Relaxed crystal structures

RbCuC2 (P42/mmc), relaxed in HSE06:
{"group": "P4_2/mmc", "cell": {"a": 4.937, "c": 8.506}, "sites": [["Rb", "2e", 0, 0, 0.25], ["Cu", "2b", 0.5, 0.5, 0], ["C", "4k", 0.1256, 0.5, 0.5]]}

RbCuC2 (P4/mmm), relaxed in HSE06:
{"group": "P4/mmm", "cell": {"a": 4.55, "c": 4.953}, "sites": [["Rb", "1d", 0.5, 0.5, 0.5], ["Cu", "1a", 0, 0, 0], ["C", "2g", 0, 0, 0.3748]]}

Rb3CuC4 (I4/mmm), relaxed in HSE06:
{"group": "I4/mmm", "cell": {"a": 6.247, "c": 12.295}, "sites": [["Cu", "2a", 0, 0, 0], ["Rb", "2b", 0, 0, 0.5], ["Rb", "4d", 0, 0.5, 0.25], ["C", "4e", 0, 0, 0.1511], ["C", "4e", 0, 0, 0.2527]]}

Rb3CuC4 (R-3m), relaxed in HSE06:
{"group": "R-3m", "cell": {"a": 5.421, "c": 25.795}, "sites": [["Cu", "3a", 0, 0, 0], ["Rb", "3b", 0, 0, 0.5], ["Rb", "6c", 0, 0, 0.247], ["C", "6c", 0, 0, 0.0722], ["C", "6c", 0, 0, 0.1206]]}

Rb2CuC3 (R3m), relaxed in HSE06:
{"group": "R3m", "cell": {"a": 5.415, "c": 40.692}, "sites": [["Cu", "3a", 0, 0, 0.0609], ["Cu", "3a", 0, 0, 0.9392], ["Rb", "3a", 0, 0, 0.5002], ["Rb", "3a", 0, 0, 0.2174], ["Rb", "3a", 0, 0, 0.7822], ["Rb", "3a", 0, 0, 0.335], ["C", "3a", 0, 0, 0.0153], ["C", "3a", 0, 0, 0.9848], ["C", "3a", 0, 0, 0.1066], ["C", "3a", 0, 0, 0.8934], ["C", "3a", 0, 0, 0.1373], ["C", "3a", 0, 0, 0.8627]]}

Rb3CuC4 (C2/m), relaxed in HSE06:
{"group": "C2/m", "cell": {"a": 8.699, "b": 8.982, "c": 6.704, "beta": 116.31}, "sites": [["Cu", "2a", 0, 0, 0], ["Rb", "2b", 0, 0.5, 0], ["Rb", "4h", 0, 0.2369, 0.5], ["C", "4i", 0.1698, 0, 0.2918], ["C", "4i", 0.2682, 0, 0.4954]]}

Rb4CuAuC4 (R-3m), relaxed in HSE06:
{"group": "R-3m", "cell": {"a": 5.577, "c": 32.778}, "sites": [["Cu", "3a", 0, 0, 0], ["Au", "3b", 0, 0, 0.5], ["Rb", "6c", 0, 0, 0.1996], ["Rb", "6c", 0, 0, 0.3946], ["C", "6c", 0, 0, 0.0568], ["C", "6c", 0, 0, 0.095]]}

RbBaCuC4 (R3m), relaxed in HSE06:
{"group": "R3m", "cell": {"a": 4.99, "c": 25.158}, "sites": [["Cu", "3a", 0, 0, 0], ["Ba", "3a", 0, 0, 0.4778], ["Rb", "3a", 0, 0, 0.2629], ["C", "3a", 0, 0, 0.0736], ["C", "3a", 0, 0, 0.1232], ["C", "3a", 0, 0, 0.9255], ["C", "3a", 0, 0, 0.8758]]}

RbBaCuC4 (I4mm), relaxed in HSE06:
{"group": "I4mm", "cell": {"a": 4.406, "c": 17.886}, "sites": [["Cu", "2a", 0, 0, 0], ["Ba", "2a", 0, 0, 0.6735], ["Rb", "2a", 0, 0, 0.3614], ["C", "2a", 0, 0, 0.1039], ["C", "2a", 0, 0, 0.1738], ["C", "2a", 0, 0, 0.8961], ["C", "2a", 0, 0, 0.8266]]}

RbSrCuC4 (Pmm2), relaxed in HSE06:
{"group": "Pmm2", "cell": {"a": 3.924, "b": 4.73, "c": 7.442}, "sites": [["Rb", "1a", 0, 0, 0], ["Sr", "1b", 0, 0.5, 0.4605], ["Cu", "1d", 0.5, 0.5, 0.783], ["C", "1d", 0.5, 0.5, 0.0432], ["C", "1d", 0.5, 0.5, 0.2105], ["C", "2h", 0.5, 0.132, 0.6501]]}

RbBaCuC4 (R3m), relaxed in HSE06:
{"group": "R3m", "cell": {"a": 5.209, "c": 26.794}, "sites": [["Cu", "3a", 0, 0, 0], ["Ba", "3a", 0, 0, 0.7824], ["Rb", "3a", 0, 0, 0.2404], ["C", "3a", 0, 0, 0.0693], ["C", "3a", 0, 0, 0.1159], ["C", "3a", 0, 0, 0.9307], ["C", "3a", 0, 0, 0.8843]]}

RbSrCuC4 (R3m), relaxed in r2SCAN:
{"group": "R3m", "cell": {"a": 5.035, "c": 26.264}, "sites": [["Cu", "3a", 0, 0, 0], ["Sr", "3a", 0, 0, 0.7842], ["Rb", "3a", 0, 0, 0.2423], ["C", "3a", 0, 0, 0.0697], ["C", "3a", 0, 0, 0.1175], ["C", "3a", 0, 0, 0.9301], ["C", "3a", 0, 0, 0.8827]]}

RbBa2CuC6 (P-6m2), relaxed in HSE06:
{"group": "P-6m2", "cell": {"a": 5.129, "c": 13.213}, "sites": [["Cu", "1a", 0, 0, 0], ["Rb", "1b", 0, 0, 0.5], ["Ba", "2h", "1/3", "2/3", 0.2472], ["C", "2g", 0, 0, 0.1406], ["C", "2g", 0, 0, 0.2352], ["C", "2h", "1/3", "2/3", 0.4528]]}

RbCuC2 (P63/mmc), relaxed in HSE06:
{"group": "P6_3/mmc", "cell": {"a": 5.416, "c": 9.897}, "sites": [["Cu", "2a", 0, 0, 0], ["Rb", "2c", "1/3", "2/3", 0.25], ["C", "4e", 0, 0, 0.1873]]}

Rb2CuAuC4 (P-3m1), relaxed in r2SCAN:
{"group": "P-3m1", "cell": {"a": 5.378, "c": 10.092}, "sites": [["Cu", "1a", 0, 0, 0], ["Au", "1b", 0, 0, 0.5], ["Rb", "2d", "1/3", "2/3", 0.2531], ["C", "2c", 0, 0, 0.181], ["C", "2c", 0, 0, 0.3042]]}

Rb2CuAgC4 (P-3m1), relaxed in HSE06:
{"group": "P-3m1", "cell": {"a": 5.416, "c": 10.258}, "sites": [["Cu", "1a", 0, 0, 0], ["Ag", "1b", 0, 0, 0.5], ["Rb", "2d", "1/3", "2/3", 0.2412], ["C", "2c", 0, 0, 0.1808], ["C", "2c", 0, 0, 0.3016]]}
